Relaxed structures: LaOBr on ZrSe2

In the stack, the two sheets are strained by up to about 3% to share a cell.

The stack (Br24La24O24Se30Zr15), relaxed in r2SCAN+rVV10:
117
Lattice="11.4162 0 0 -5.7081 16.8057 0 0 0 26.3234" pbc="T T F"
Se 1.903 1.129 7.028
Se 5.7 1.133 7.021
Se 9.519 1.134 7.019
Se 0.004 4.491 7.023
Se 3.803 4.489 7.024
Se 7.61 4.498 7.02
Se 1.902 7.847 7.017
Se -1.902 7.856 7.023
Se 5.708 7.854 7.022
Se -3.805 11.216 7.028
Se -0.006 11.211 7.02
Se 3.81 11.211 7.017
Se -1.908 14.575 7.027
Se 1.901 14.574 7.014
Se 5.714 14.576 7.024
Zr 0 0.002 8.57
Zr 3.806 0.001 8.573
Zr 7.611 0.001 8.555
Zr 1.899 3.361 8.573
Zr 5.703 3.364 8.565
Zr 9.51 3.364 8.562
Zr 0 6.722 8.568
Zr 3.804 6.721 8.567
Zr 7.609 6.725 8.566
Zr -1.901 10.083 8.571
Zr 1.904 10.078 8.559
Zr 5.707 10.083 8.569
Zr -3.803 13.445 8.576
Zr 0.004 13.443 8.562
Zr 3.809 13.443 8.558
Se -0.005 2.231 10.118
Se 3.808 2.23 10.123
Se 7.613 2.238 10.091
Se 1.903 5.585 10.117
Se 5.709 5.596 10.113
Se 9.511 5.599 10.109
Se 0.004 8.948 10.111
Se 3.8 8.946 10.106
Se 7.61 8.959 10.119
Se -1.898 12.316 10.123
Se 1.904 12.306 10.087
Se 5.701 12.314 10.119
Se -3.807 15.676 10.131
Se 0.009 15.675 10.102
Se 3.796 15.675 10.093
Br 1.739 1.569 13.557
Br 7.441 1.556 13.591
Br -1.111 4.362 13.565
Br 4.584 4.368 13.56
Br 1.736 7.187 13.56
Br 7.444 7.165 13.559
Br -1.124 9.98 13.565
Br 4.597 9.985 13.571
Br -3.969 12.776 13.562
Br 1.733 12.786 13.596
Br -1.132 15.573 13.578
Br 4.604 15.573 13.588
La 4.589 1.57 15.206
La 10.302 1.57 15.208
La 1.737 4.369 15.203
La 7.445 4.372 15.208
La -1.117 7.173 15.206
La 4.592 7.172 15.204
La 1.737 9.973 15.208
La 7.445 9.973 15.204
La -1.12 12.774 15.207
La 4.595 12.774 15.209
La -3.97 15.575 15.205
La 1.736 15.575 15.212
O 0.312 0.171 16.461
O 3.164 0.171 16.461
O 6.017 0.17 16.462
O 8.874 0.17 16.462
O 0.312 2.971 16.459
O 3.164 2.972 16.459
O 6.018 2.972 16.46
O 8.873 2.971 16.46
O 0.311 5.772 16.457
O 3.165 5.772 16.457
O 6.018 5.772 16.46
O 8.873 5.772 16.459
O -2.544 8.572 16.458
O 0.31 8.572 16.46
O 3.165 8.572 16.459
O 6.019 8.572 16.457
O -2.544 11.373 16.46
O 0.31 11.372 16.46
O 3.165 11.373 16.461
O 6.02 11.373 16.461
O -2.544 14.174 16.461
O 0.309 14.175 16.462
O 3.166 14.175 16.463
O 6.02 14.174 16.461
La 1.738 1.57 17.715
La 7.445 1.57 17.714
La -1.117 4.37 17.713
La 4.591 4.37 17.714
La 1.737 7.171 17.714
La 7.446 7.173 17.714
La -1.116 9.974 17.714
La 4.592 9.973 17.714
La -3.97 12.775 17.715
La 1.739 12.774 17.715
La -1.117 15.574 17.715
La 4.593 15.575 17.714
Br 4.591 1.571 19.357
Br 10.299 1.571 19.357
Br 1.737 4.372 19.357
Br 7.445 4.372 19.357
Br -1.117 7.172 19.357
Br 4.591 7.172 19.357
Br 1.737 9.973 19.357
Br 7.445 9.973 19.357
Br -1.117 12.774 19.358
Br 4.591 12.774 19.357
Br -3.972 15.575 19.358
Br 1.737 15.575 19.357
